Relaxed surfaces of CdBeTe2 (I-42d)

Miller indices refer to the conventional cell with roughly a = 6.2 Å, c = 11.8 Å. A slab's termination, or an adsorbate's site, needn't be the most stable one. Unless it was free, the lattice is the bulk crystal's, which may come from another functional.

A (110) slab (6 Be, 6 Cd and 12 Te atoms), relaxed in r2SCAN:
24
Lattice="7.3567 0 0 -2.1839 7.025 0 0 0 25.7228" pbc="T T F"
Te -1.086 5.943 7.01
Te 3.854 2.914 7.458
Cd 3.388 0.207 7.901
Be 6.039 3.779 7.947
Te 0.282 2.731 9.372
Be 2.655 3.462 9.525
Cd -2.096 6.918 9.46
Te 2.654 5.908 9.879
Te 3.702 2.398 11.531
Cd -1.036 3.442 11.8
Be 1.563 6.964 11.826
Te -0.807 6.267 11.928
Te 2.871 6.267 13.795
Cd 2.643 3.442 13.923
Be -2.115 6.964 13.897
Te 0.024 2.398 14.192
Te -1.024 5.908 15.844
Be -1.023 3.462 16.198
Cd 1.582 6.918 16.263
Te 3.96 2.731 16.351
Cd 7.066 0.207 17.822
Be 2.361 3.779 17.776
Te 0.176 2.914 18.265
Te 2.592 5.943 18.713

A (102) slab (10 Be, 10 Cd and 20 Te atoms), relaxed in r2SCAN:
40
Lattice="6.1688 0 0 0 17.1053 0 0 0 23.3545" pbc="T T F"
Te 4.713 2.469 7.032
Te 4.945 6.402 7.236
Te 4.284 14.94 7.237
Te 4.522 10.334 7.476
Cd 5.811 0.063 7.833
Cd 5.821 12.738 7.904
Be 5.857 4.335 7.955
Be 5.862 8.451 8.026
Cd 3.26 2.086 9.432
Te 1.615 8.652 9.401
Be 3.219 14.874 9.434
Cd 3.236 6.333 9.48
Be 3.162 10.581 9.496
Te 1.949 12.733 9.478
Te 1.369 4.204 9.634
Te 1.692 16.827 9.683
Te 4.71 15.031 11.435
Cd 0.078 12.658 11.607
Be 0.13 16.943 11.599
Te 5.032 1.965 11.677
Cd 0.078 8.378 11.748
Te 4.373 10.518 11.677
Be 0.13 4.092 11.755
Te 4.71 6.004 11.92
Te 1.692 4.209 13.671
Te 1.369 16.831 13.72
Cd 3.26 1.845 13.923
Be 3.219 6.161 13.92
Te 1.949 8.302 13.877
Be 3.162 10.455 13.858
Cd 3.236 14.702 13.875
Te 1.615 12.384 13.954
Be 5.862 12.585 15.328
Be 5.857 16.701 15.4
Cd 5.811 3.867 15.521
Cd 5.821 8.297 15.451
Te 4.522 10.701 15.879
Te 4.284 6.095 16.117
Te 4.945 14.633 16.119
Te 4.713 1.461 16.322

A (103) slab (16 Be, 16 Cd and 32 Te atoms), relaxed in r2SCAN with the first 22 atoms held:
64
Lattice="11.4118 0 0 3.3347 11.8785 0 0 0 27.6843" pbc="T T F"
Te 4.095 3.656 11.596
Te 5.762 9.595 11.596
Be 5.446 1.675 12.179
Be 7.114 7.614 12.179
Te 7.799 2.295 12.595
Te 9.466 8.234 12.595
Be 9.485 0.541 13.011
Be 11.152 6.48 13.011
Te 11.67 1.529 13.593
Te 13.337 7.469 13.593
Cd 3.779 5.346 13.842
Cd 5.446 11.286 13.842
Te 4.632 0.623 14.258
Te 6.299 6.562 14.258
Cd 7.818 4.213 14.674
Cd 9.485 10.152 14.674
Te 10.505 5.06 14.923
Te 12.172 10.999 14.923
Be 11.856 3.079 15.505
Be 13.524 9.018 15.505
Te 2.797 3.699 15.921
Te 4.464 9.638 15.921
Te 4.799 3.607 7.422
Te 6.49 10.139 7.447
Cd 3.63 1.089 7.545
Te 10.864 8.243 8.106
Te 9.261 2.299 8.153
Cd 8.118 8.069 8.461
Cd 6.616 1.861 8.596
Te 3.067 6.856 8.985
Te 1.344 0.974 9.328
Be 12.149 6.642 9.308
Be 10.405 0.675 9.386
Be 4.533 4.968 9.546
Be 6.274 10.999 9.695
Te 6.854 6.11 10.116
Te 5.269 0.079 10.336
Cd 8.719 3.98 10.426
Cd 10.482 9.796 10.431
Te 11.259 5.159 10.958
Te 12.986 11 11.004
Cd 3.141 8.552 11.222
Cd 1.423 2.864 11.397
Be 4.458 1.953 16.283
Be 6.074 7.844 16.389
Te 6.676 2.872 16.915
Te 8.355 8.828 16.896
Cd 10.224 6.711 17.243
Cd 8.538 0.739 17.281
Te 11.107 1.952 17.574
Te 12.72 7.984 17.579
Cd 2.96 5.695 18.04
Te 3.779 0.348 18.101
Be 7.118 4.805 18.239
Be 8.924 10.609 18.348
Cd 4.315 11.178 18.266
Te 5.579 6.59 18.423
Be 11.008 3.79 19.093
Be 12.788 9.744 19.274
Te 9.159 5.218 19.398
Te 10.865 11.168 19.498
Cd 2.823 2.379 19.558
Te 1.517 4.543 20.335
Te 3.222 10.28 20.546

A (114) slab (10 Be, 10 Cd and 20 Te atoms), relaxed in r2SCAN with the first 12 atoms held:
40
Lattice="8.724 0 0 4.362 10.5452 0 0 0 26.8781" pbc="T T F"
Te 4.581 6.145 12.091
Cd 4.362 3.328 12.214
Be 8.724 3.328 12.214
Te 8.505 5.783 12.337
Te 10.686 9.614 13.316
Be 6.543 6.796 13.439
Cd 10.905 6.796 13.439
Te 6.762 9.251 13.562
Te 8.943 2.537 14.541
Cd 4.362 10.264 14.664
Be 8.724 10.264 14.664
Te 4.143 2.174 14.787
Te 9.139 2.966 6.987
Cd 8.783 0.648 8.226
Te 6.325 6.408 8.261
Te 11.13 6.027 8.458
Be 1.753 3.829 8.796
Cd 7.085 3.868 8.776
Te 9.021 9.829 9.468
Be 4.389 6.724 9.691
Cd 8.737 7.023 9.707
Te 4.185 9.265 10.04
Te 1.964 2.65 10.872
Cd 6.738 10.316 10.953
Be 10.835 10.337 10.97
Te 6.762 2.297 11.076
Te 6.417 6 15.766
Be 2.198 3.188 15.931
Cd 6.523 3.146 16.012
Te 11.068 5.681 16.01
Be 4.338 6.817 16.5
Te 8.983 9.366 16.965
Te 4.254 9.077 17.345
Cd 8.763 6.525 17.537
Be 11.011 10.407 17.713
Cd 2.25 0.065 17.76
Te 2.094 2.694 18.319
Te 6.575 2.014 18.588
Be 8.573 3.31 18.912
Te 8.222 5.382 19.891
